Relaxed point defects in Ti4TaC4 (I4/m)

Each is one defect in a periodic cell, named by the atoms that it adds and removes. Nearby atoms may have rearranged, and its site needn't be the most stable one. Unless it was free, the lattice is the bulk crystal's, which may come from another functional.

One interstitial H atom (C8HTa2Ti8), relaxed in r2SCAN with the lattice free:
19
Lattice="-3.4632 -3.4646 -2.144 6.9263 0.0009 4.2865 -17.3183 3.4635 -2.1385" pbc="T T T"
C -11.027 -1.412 -2.173
Ti -9.073 -0.785 -2.17
C -16.596 1.382 -2.17
Ta -13.812 -0.015 -0.089
Ti -1.232 -2.709 -0.034
Ti -4.19 -1.29 -0.031
C -8.95 -0.697 -0.029
C -2.025 -0.695 -0.03
Ta -6.885 -0.014 0.033
C -11.747 0.668 -0.027
C -4.816 0.666 -0.03
Ti -9.579 1.266 -0.028
Ti -12.532 2.681 -0.029
Ti 0.811 -2.203 2.113
C 2.821 -1.41 2.113
H 0.042 -0.014 2.113
Ti -4.702 0.754 2.116
C -2.736 1.382 2.113
Ti -7.655 2.17 2.116

One interstitial F atom (C32FTa8Ti32), relaxed in r2SCAN with the lattice free:
73
Lattice="-6.922 6.922 0 6.922 6.922 0 0 -6.922 -8.6119" pbc="T T T"
C -1.405 -2.788 -6.468
Ti 0.77 -2.182 -6.459
C 2.782 -1.4 -6.465
Ti -2.175 -0.772 -6.46
Ti -4.742 0.763 -6.459
Ti 2.179 0.763 -6.46
C -2.777 1.391 -6.465
C 4.141 1.403 -6.468
Ti -0.765 2.173 -6.459
Ti 6.157 2.173 -6.46
C -5.524 2.775 -6.465
C 1.41 2.779 -6.468
C -1.393 4.138 -6.465
Ti 0.77 4.741 -6.46
C 2.786 5.51 -6.468
Ti -2.175 6.15 -6.459
Ta -3.459 3.457 -6.394
Ta 3.463 3.457 -6.167
C 0.69 -2.066 -4.314
C -2.059 -0.692 -4.308
Ta 0.002 -0.004 -4.311
C 2.064 0.683 -4.308
Ti -2.691 1.268 -4.316
Ti 4.231 1.268 -4.306
C -0.685 2.057 -4.314
Ti -5.647 2.689 -4.316
Ti 1.275 2.689 -4.306
Ti -1.27 4.224 -4.316
Ti 5.652 4.224 -4.306
C 0.69 4.856 -4.308
Ti -4.226 5.645 -4.316
Ti 2.696 5.645 -4.306
C -2.059 6.23 -4.314
Ta 0.002 6.918 -4.311
C 2.064 7.605 -4.314
C -0.685 8.979 -4.308
Ta -3.459 3.457 -2.455
Ti 2.18 0.763 -2.162
C -2.781 1.403 -2.153
Ti -0.765 2.173 -2.161
C 1.398 2.775 -2.157
Ta 3.463 3.457 -2.228
C -1.405 4.134 -2.153
C 5.529 4.138 -2.157
Ti -6.152 4.741 -2.161
Ti 0.77 4.74 -2.162
C -4.136 5.51 -2.153
C 2.782 5.522 -2.157
Ti 4.747 6.15 -2.162
Ti -2.175 6.15 -2.161
Ti 2.179 7.685 -2.161
C -2.777 8.313 -2.157
Ti -0.765 9.095 -2.162
C 1.41 9.701 -2.153
C -0.69 2.072 -0.005
Ti 1.293 2.693 -0.005
F -3.459 3.457 -0.005
Ti -1.247 4.235 -0.005
C 0.693 4.859 -0.005
Ti 2.7 5.627 -0.005
Ti -4.237 5.668 -0.005
C -2.075 6.225 -0.005
C 4.866 6.227 -0.005
Ta -6.92 6.918 -0.005
Ta 0.002 6.918 -0.005
C -4.861 7.609 -0.005
C 2.079 7.61 -0.005
Ti -2.695 8.208 -0.005
Ti 4.242 8.167 -0.005
C -0.689 8.976 -0.005
Ti 1.252 9.6 -0.005
Ti -1.288 11.142 -0.005
C 0.694 11.763 -0.005

One interstitial N atom (C32NTa8Ti32), relaxed in r2SCAN with the lattice free:
73
Lattice="-6.9074 6.9074 0 6.9074 6.9074 0 0 -6.9074 -8.6244" pbc="T T T"
Ta 0.013 -6.886 -8.621
C -0.668 -4.819 -8.622
Ti 1.295 -4.194 -8.618
C 0.694 -2.044 -8.62
Ti 2.704 -1.26 -8.618
C -2.053 -0.659 -8.622
C 4.854 -0.659 -8.62
Ta 0.013 0.022 -8.621
C -4.828 0.703 -8.62
C 2.079 0.703 -8.622
Ti -2.679 1.304 -8.618
C -0.668 2.088 -8.62
Ti -1.269 4.238 -8.618
C 0.694 4.863 -8.622
C -1.376 -2.753 -6.477
Ti 0.771 -2.152 -6.455
C 2.785 -1.369 -6.462
Ti -2.151 -0.731 -6.476
Ti -4.721 0.78 -6.455
Ti 2.177 0.775 -6.476
C -2.759 1.412 -6.462
C 4.145 1.411 -6.477
Ti -0.745 2.195 -6.455
Ti 6.168 2.185 -6.476
C -5.504 2.793 -6.462
C 1.402 2.797 -6.477
C -1.378 4.158 -6.462
Ti 0.766 4.766 -6.476
C 2.788 5.54 -6.477
Ti -2.161 6.171 -6.455
Ta -3.441 3.476 -6.445
Ta 3.467 3.476 -6.349
C 0.702 -2.036 -4.309
C -2.05 -0.66 -4.309
Ta 0.013 0.022 -4.309
C 2.076 0.704 -4.309
Ti -2.677 1.295 -4.309
Ti 4.212 1.352 -4.309
C -0.676 2.08 -4.309
Ti -5.621 2.711 -4.309
Ti 1.343 2.73 -4.309
N 3.467 3.476 -4.309
Ti -1.26 4.24 -4.309
Ti 5.591 4.221 -4.309
C 0.695 4.866 -4.309
Ti 2.721 5.599 -4.309
Ti -4.205 5.656 -4.309
C -2.045 6.24 -4.309
Ta 0.013 6.929 -4.309
C 2.071 7.618 -4.309
C -0.669 8.992 -4.309
Ta 3.467 3.476 -2.269
C -2.759 1.412 -2.155
Ti -0.745 2.195 -2.162
Ta -3.441 3.476 -2.172
C -1.378 4.158 -2.155
Ti -6.136 4.756 -2.162
C -4.123 5.539 -2.155
Ti -2.161 6.171 -2.162
Ti 2.186 7.687 -2.162
C 1.403 9.701 -2.155
Ti 2.177 0.775 -2.141
C 1.402 2.797 -2.14
C 5.531 4.154 -2.14
Ti 0.766 4.766 -2.141
C 2.788 5.54 -2.14
Ti 4.757 6.176 -2.141
C -2.762 8.318 -2.14
Ti -0.74 9.093 -2.141
Ti -1.269 4.238 0.001
Ti -4.203 5.648 0.001
Ti 4.229 8.211 0.001
Ti 1.295 9.621 0.001

One interstitial O atom (C32OTa8Ti32), relaxed in r2SCAN with the lattice free:
73
Lattice="-6.9123 6.9123 0 6.9123 6.9123 0 0 -6.9123 -8.6152" pbc="T T T"
C -1.391 -2.782 -6.459
Ti 0.764 -2.18 -6.472
C 2.776 -1.395 -6.468
Ti -2.165 -0.759 -6.458
Ti -4.735 0.757 -6.472
Ti 2.17 0.75 -6.458
C -2.772 1.387 -6.468
C 4.137 1.389 -6.459
Ti -0.759 2.171 -6.472
Ti 6.16 2.163 -6.458
C -5.519 2.769 -6.468
C 1.396 2.774 -6.459
Ta -3.454 3.452 -6.486
Ta 3.459 3.452 -6.534
C -1.389 4.134 -6.468
Ti 0.757 4.741 -6.458
C 2.78 5.515 -6.459
Ti -2.173 6.146 -6.472
C 0.683 -2.071 -4.314
C -2.064 -0.685 -4.311
Ta 0.002 -0.004 -4.313
C 2.069 0.677 -4.311
Ti -2.69 1.279 -4.316
Ti 4.222 1.279 -4.309
C -0.679 2.062 -4.314
Ti -5.627 2.688 -4.316
Ti 1.285 2.688 -4.309
Ti -1.281 4.215 -4.316
Ti 5.632 4.215 -4.309
C 0.683 4.841 -4.311
Ti -4.217 5.625 -4.316
Ti 2.695 5.625 -4.309
C -2.064 6.227 -4.314
Ta 0.002 6.908 -4.313
C 2.069 7.589 -4.314
C -0.679 8.974 -4.311
Ti 2.178 0.757 -2.153
C -2.776 1.389 -2.166
Ti -0.753 2.163 -2.167
C 1.393 2.769 -2.157
C -1.391 4.13 -2.166
C 5.524 4.134 -2.157
Ti -6.155 4.741 -2.167
Ti 0.764 4.733 -2.153
C -4.132 5.515 -2.166
C 2.776 5.517 -2.157
Ti 4.739 6.146 -2.153
Ti -2.165 6.153 -2.167
Ti 2.17 7.663 -2.167
C -2.772 8.299 -2.157
Ti -0.759 9.083 -2.153
C 1.396 9.686 -2.166
Ta -3.454 3.452 -2.091
Ta 3.459 3.452 -2.139
C -0.689 2.064 -0.005
Ti 1.283 2.683 -0.005
O -3.454 3.452 -0.005
Ti -1.283 4.215 -0.005
C 0.691 4.854 -0.005
Ti -4.217 5.623 -0.005
Ti 2.69 5.627 -0.005
C -2.066 6.217 -0.005
C 4.86 6.219 -0.005
Ta -6.91 6.908 -0.005
Ta 0.002 6.908 -0.005
C -4.856 7.597 -0.005
C 2.071 7.599 -0.005
Ti -2.685 8.189 -0.005
Ti 4.222 8.193 -0.005
C -0.686 8.962 -0.005
Ti 1.287 9.601 -0.005
Ti -1.279 11.133 -0.005
C 0.693 11.752 -0.005

One interstitial Co atom (C32CoTa8Ti32), relaxed in r2SCAN with the lattice free:
73
Lattice="-6.9761 6.95 -0.0108 6.9416 6.9155 -0.0552 0.045 -6.8914 -8.5927" pbc="T T T"
C -0.677 -4.824 -8.595
Ti 1.281 -4.207 -8.584
Ti -4.226 -1.228 -8.605
C -2.037 -0.656 -8.593
C -4.871 0.726 -8.601
C 2.107 0.747 -8.633
Ti -2.661 1.294 -8.587
Ti 4.269 1.32 -8.641
C -0.647 2.108 -8.625
Ti 1.307 2.751 -8.634
Ta -3.45 3.52 -6.57
C -1.352 -2.739 -6.488
Ti 0.839 -2.129 -6.482
C 2.835 -1.354 -6.488
Ti -4.751 0.846 -6.471
Ti 2.221 0.825 -6.475
C -2.77 1.449 -6.456
C 4.185 1.458 -6.475
Ti -0.746 2.223 -6.463
Ti 6.205 2.202 -6.518
C -5.523 2.85 -6.472
C 1.431 2.839 -6.47
C -1.389 4.197 -6.495
Ti 0.754 4.791 -6.506
C 2.78 5.586 -6.531
Ti -2.184 6.227 -6.489
Ti -2.167 -0.729 -6.448
Ta 3.497 3.523 -6.346
Ti 5.879 4.212 -4.439
Ti 2.553 5.788 -4.429
Ta -0.049 7.001 -4.353
C 2.03 7.724 -4.369
C -0.662 9.052 -4.359
C 0.815 -2.002 -4.319
C -2.072 -0.695 -4.299
Ta 0.031 0.034 -4.322
C 2.102 0.731 -4.305
Ti -2.689 1.309 -4.304
Ti 4.24 1.359 -4.285
C -0.677 2.094 -4.314
Ti 1.322 2.742 -4.29
Ti -5.615 2.76 -4.314
Ti -1.301 4.271 -4.331
C 0.642 4.919 -4.334
Ti -4.215 5.714 -4.337
C -2.08 6.303 -4.327
Co 3.833 4.167 -3.793
C -2.798 1.417 -2.156
Ti -0.779 2.196 -2.165
Ta -3.475 3.494 -2.159
C 5.499 4.125 -2.229
C -1.411 4.168 -2.18
Ti -6.169 4.783 -2.161
Ti 0.757 4.759 -2.172
C 2.79 5.484 -2.231
C -4.166 5.556 -2.173
Ti 4.737 6.143 -2.208
Ti -2.203 6.191 -2.171
Ti 2.173 7.727 -2.202
Ti -0.79 9.14 -2.194
C 1.399 9.733 -2.198
Ti 2.173 0.729 -2.144
C 1.366 2.768 -2.13
C -2.816 8.312 -2.132
Ta 3.403 3.342 -1.745
Ta 6.929 6.912 -0.071
C 0.658 11.801 -0.062
Ti -1.296 4.249 -0.021
C 0.668 4.877 -0.025
Ti 2.69 5.664 -0.039
C 4.863 6.251 -0.046
Ta -0.006 6.942 -0.04
Ti -1.311 11.174 -0.049
